Relaxed structures from a DFT study of a free-standing (101) film of 8 cation layers cut from polar orthorhombic (Pca21) ZrO2; polar axis c, with 1 × (O replaced by 2 Cl) on each face per 37 Å² cell, faces named by its polarization as cut

They can include metastable forms, forms that only their symmetry keeps from distorting, and reference structures, such as a clean host or a free molecule. Many lattices were held, and may come from another functional. Learned potentials proposed many of the starting structures, and made any amorphous part.

A film (4 Cl, 30 O and 16 Zr atoms), relaxed in r2SCAN+rVV10:
50
Lattice="5.0622 0 0 0 7.3253 0 0 0 31.3" pbc="T T F"
Cl 0.577 0.254 6.981
Cl 2.622 5.019 7.953
O 4.835 2.305 9.16
Zr 0.891 0.519 9.312
O 2.203 2.099 9.429
Zr 1.013 3.914 9.43
O 0.111 5.801 9.616
Zr 3.581 2.193 10.867
O 2.381 4.239 10.928
O 2.31 7.315 10.984
O 4.817 0.55 11.094
Zr 3.825 5.818 11.169
O 4.909 3.786 11.294
O 2.597 2.253 12.671
O 0.082 5.909 12.723
Zr 1.273 0.296 12.872
Zr 1.268 3.922 12.938
O 2.595 5.621 13.067
O 0.186 2.005 13.245
O 2.556 0.43 14.489
O 5.06 4.142 14.592
Zr 3.796 2.083 14.683
Zr 3.8 5.755 14.726
O 2.505 3.719 14.839
O 0.02 0.033 14.877
O 5.057 2.209 16.349
O 2.569 5.93 16.359
Zr 1.26 0.213 16.525
Zr 1.266 3.847 16.539
O 2.538 1.829 16.647
O 0.07 5.538 16.783
O 2.751 3.952 17.955
O 0.094 0.405 18.227
Zr 3.78 2.018 18.284
Zr 3.784 5.677 18.331
O 2.62 0.066 18.505
O 0.13 3.563 18.567
O 2.538 2.204 19.986
Zr 1.345 0.11 20.143
O 2.36 5.41 20.092
O 4.897 5.873 20.116
Zr 1.133 3.726 20.36
O 0.086 1.638 20.644
O 2.817 0.169 21.611
O 4.793 3.845 21.759
Zr 3.564 5.489 21.786
Zr 3.602 2.118 21.969
O 2.377 3.799 22.104
Cl 0.398 6.541 23.034
Cl 3.795 1.915 24.319

A film (4 Cl, 30 O and 16 Zr atoms), relaxed in r2SCAN+rVV10:
50
Lattice="5.0622 0 0 0 7.3253 0 0 0 31.4" pbc="T T F"
Cl 0.876 4.352 7.015
Cl 2.995 6.819 8.429
O 4.817 2.198 9.178
Zr 1.005 3.906 9.346
O 2.182 2.184 9.442
Zr 0.941 0.57 9.557
O 0.326 5.87 9.869
O 2.789 4.375 10.385
Zr 3.56 2.33 10.9
Zr 3.674 6.023 11.079
O 2.305 0.333 11.223
O 4.836 0.665 11.292
O 0.169 3.589 11.321
O 2.793 2.826 12.756
O 4.874 5.831 12.761
O 2.348 5.626 12.922
Zr 1.086 0.195 13.013
Zr 1.05 3.969 13.128
O 0.332 1.999 13.634
O 2.887 0.489 14.104
Zr 3.589 5.839 14.625
Zr 3.583 2.301 14.724
O 4.855 4.16 14.844
O 2.326 4 15.003
O 0.364 6.926 14.955
O 4.858 1.998 16.399
O 2.896 6.397 16.448
O 2.325 1.837 16.559
Zr 1.053 3.695 16.677
Zr 1.058 0.158 16.779
O 0.357 5.508 17.299
O 2.862 3.999 17.771
Zr 3.582 2.03 18.274
Zr 3.618 5.802 18.389
O 4.881 0.373 18.481
O 2.344 0.167 18.64
O 0.261 3.173 18.647
O 2.698 2.407 20.081
O 2.309 5.334 20.111
O 4.84 5.667 20.178
Zr 1.146 7.305 20.324
Zr 1.03 3.671 20.503
O 0.259 1.626 21.02
O 2.859 0.132 21.536
Zr 3.475 5.433 21.845
O 4.716 3.818 21.96
Zr 3.537 2.097 22.056
O 2.288 3.805 22.223
Cl 0.469 6.507 22.97
Cl 3.402 1.645 24.385
